Relaxed crystal structures

Rh2Se3 (Pbcn), relaxed in r2SCAN:
{"group": "Pbcn", "cell": {"a": 8.958, "b": 6.328, "c": 6.468}, "sites": [["Rh", "8d", 0.1065, 0.248, 0.0337], ["Se", "4c", 0, 0.5472, 0.25], ["Se", "8d", 0.1515, 0.1096, 0.3949]]}

Rh2S3 (Pbcn), no spin, relaxed in r2SCAN:
{"group": "Pbcn", "cell": {"a": 8.514, "b": 6.005, "c": 6.163}, "sites": [["Rh", "8d", 0.1064, 0.2487, 0.0327], ["S", "4c", 0, 0.548, 0.25], ["S", "8d", 0.1515, 0.1092, 0.3935]]}

Ni2Se3 (P-31c), relaxed in r2SCAN:
{"group": "P-31c", "cell": {"a": 6.214, "c": 10.523}, "sites": [["Ni", "2b", 0, 0, 0], ["Ni", "2c", "1/3", "2/3", 0.25], ["Ni", "4f", "1/3", "2/3", 0.5076], ["Se", "12i", 0.0051, 0.3357, 0.1194]]}

Nb2Se3 (P21/m), relaxed in r2SCAN:
{"group": "P2_1/m", "cell": {"a": 6.601, "b": 3.471, "c": 9.293, "beta": 104.17}, "sites": [["Nb", "2e", 0.1148, 0.25, 0.1341], ["Nb", "2e", 0.3216, 0.25, 0.5023], ["Se", "2e", 0.5248, 0.25, 0.298], ["Se", "2e", 0.7304, 0.25, 0.0123], ["Se", "2e", 0.9666, 0.25, 0.6576]]}

Th2Se3 (Pnma), relaxed in r2SCAN:
{"group": "Pnma", "cell": {"a": 11.335, "b": 4.05, "c": 11.538}, "sites": [["Th", "4c", 0.0234, 0.25, 0.184], ["Th", "4c", 0.1975, 0.25, 0.516], ["Se", "4c", 0.1224, 0.25, 0.9445], ["Se", "4c", 0.2843, 0.25, 0.2033], ["Se", "4c", 0.4462, 0.25, 0.8774]]}
